Relaxed surfaces of Mn3InC (Pm-3m)

Miller indices refer to the conventional cell with roughly a = 4.1 Å. A slab's termination, or an adsorbate's site, needn't be the most stable one. Unless it was free, the lattice is the bulk crystal's, which may come from another functional.

A (100) slab (4 C, 4 In and 12 Mn atoms, net moment 2.2 μB), relaxed in r2SCAN with the first 10 atoms held:
20
Lattice="4.1224 0 0 0 4.1224 0 0 0 28.397" pbc="T T F"
In 0 0 11.179
Mn 2.061 2.061 11.21
Mn 2.061 0 13.207
Mn 0 2.061 13.207
C 2.061 2.061 13.208
In 0 0 15.189
Mn 2.061 2.061 15.22
Mn 2.061 0 17.217
Mn 0 2.061 17.217
C 2.061 2.061 17.218
In 0 0 7.087
Mn 2.061 2.061 7.205
Mn 2.061 0 9.172
Mn 0 2.061 9.172
C 2.061 2.061 9.216
In 0 0 19.173
Mn 2.061 2.061 19.25
Mn 2.061 0 21.24
Mn 0 2.061 21.24
C 2.061 2.061 21.279

A (111) slab (10 C, 10 In and 30 Mn atoms, net moment 0.4 μB), relaxed in r2SCAN:
50
Lattice="5.8299 0 0 0 9.914 0 0 0 26.1285" pbc="T T F"
C 0 0.094 7.903
In 2.915 1.766 8.514
In 0 6.657 8.495
Mn 0 1.76 8.711
Mn 1.492 4.224 8.708
Mn 4.338 4.224 8.708
Mn 1.48 9.156 8.66
Mn 4.35 9.156 8.66
Mn 2.915 6.673 8.75
C 0 3.408 9.883
C 2.915 8.302 9.883
In 0 0.001 11.067
Mn 2.915 0.028 11.064
Mn 1.457 2.488 11.065
Mn 4.373 2.488 11.065
Mn 0 4.979 11.119
In 2.915 4.961 11.067
Mn 1.434 7.449 11.051
Mn 4.396 7.449 11.051
C 2.915 1.645 12.243
C 0 6.607 12.272
Mn 1.457 0.783 13.428
Mn 4.373 0.783 13.428
In 0 3.243 13.43
Mn 2.915 3.268 13.442
Mn 1.466 5.741 13.449
Mn 4.364 5.741 13.449
Mn 0 8.225 13.442
In 2.915 8.199 13.408
C 2.915 4.883 14.647
C 0 9.849 14.621
In 2.915 1.53 15.749
Mn 0 1.553 15.817
Mn 1.469 4.018 15.829
Mn 4.361 4.018 15.829
In 0 6.487 15.789
Mn 2.915 6.522 15.826
Mn 1.442 8.989 15.811
Mn 4.388 8.989 15.811
C 2.915 8.142 17.006
C 0 3.144 17.052
Mn 2.915 9.847 18.126
Mn 1.506 2.3 18.186
Mn 4.323 2.3 18.186
Mn 0 4.811 18.187
Mn 1.475 7.287 18.21
Mn 4.355 7.287 18.21
In 2.915 4.784 18.372
In 0 9.746 18.372
C 0 6.608 19.043

A (310) slab (18 C, 18 In and 54 Mn atoms), relaxed in r2SCAN:
90
Lattice="8.0187 0 0 0 13.0361 0 0 0 26.0725" pbc="T T F"
Mn 6.547 4.468 7.233
Mn 2.546 10.676 7.334
In 0.322 9.219 7.721
In 4.742 9.195 7.732
Mn 0.647 2.62 7.844
C 6.64 2.559 7.759
C 2.661 2.511 7.903
Mn 4.592 2.618 7.868
Mn 6.56 0.588 8.29
Mn 2.559 0.611 8.408
Mn 2.58 7.472 8.442
Mn 6.561 7.196 8.505
In 0.597 5.317 8.913
In 4.452 5.305 8.896
Mn 0.568 11.723 9.139
C 2.605 11.701 9.083
Mn 4.623 11.712 9.141
C 6.635 11.74 9.113
Mn 2.536 3.339 9.71
Mn 6.572 3.253 9.77
Mn 6.555 9.81 9.785
Mn 2.571 9.817 9.917
In 0.525 1.293 10.395
In 4.529 1.294 10.4
Mn 0.55 7.867 10.432
C 6.569 7.866 10.449
C 2.561 7.878 10.465
Mn 4.564 7.862 10.461
Mn 2.551 5.904 10.993
Mn 6.566 5.886 11.025
Mn 2.568 12.402 11.079
Mn 6.559 12.407 11.09
Mn 0.568 3.943 11.676
Mn 4.565 3.945 11.671
C 6.574 3.938 11.686
C 2.568 3.958 11.686
In 0.503 10.448 11.772
In 4.548 10.451 11.787
Mn 2.553 1.981 12.338
Mn 6.55 1.98 12.362
Mn 2.547 8.484 12.433
Mn 6.562 8.483 12.423
Mn 0.545 0.025 13.023
C 2.55 0.029 13.03
Mn 4.554 0.028 13.042
C 6.559 0.024 13.034
In 0.522 6.544 13.028
In 4.531 6.545 13.037
Mn 2.552 4.606 13.642
Mn 6.556 4.605 13.631
Mn 2.54 11.109 13.703
Mn 6.562 11.108 13.726
In 0.538 2.638 14.278
In 4.512 2.641 14.292
Mn 0.555 9.144 14.394
Mn 4.577 9.146 14.389
C 6.577 9.131 14.378
C 2.565 9.151 14.378
Mn 2.55 0.682 14.975
Mn 6.577 0.687 14.985
Mn 2.557 7.204 15.04
Mn 6.56 7.185 15.072
Mn 0.555 5.227 15.604
C 2.559 5.223 15.616
Mn 4.56 5.222 15.632
C 6.57 5.211 15.6
In 0.52 11.795 15.665
In 4.534 11.796 15.669
Mn 6.58 3.272 16.148
Mn 2.545 3.279 16.28
Mn 2.562 9.836 16.295
Mn 6.545 9.75 16.355
Mn 0.614 1.377 16.924
Mn 4.577 1.366 16.926
C 2.625 1.349 16.952
C 6.615 1.388 16.982
In 0.442 7.784 17.169
In 4.607 7.772 17.152
Mn 6.59 5.617 17.623
Mn 2.552 5.893 17.56
Mn 6.568 12.478 17.656
Mn 2.55 12.501 17.775
Mn 0.583 10.471 18.197
Mn 4.657 10.468 18.22
C 6.671 10.577 18.162
In 0.732 3.894 18.332
In 4.331 3.87 18.344
C 2.631 10.53 18.305
Mn 6.555 2.413 18.731
Mn 2.538 8.621 18.832
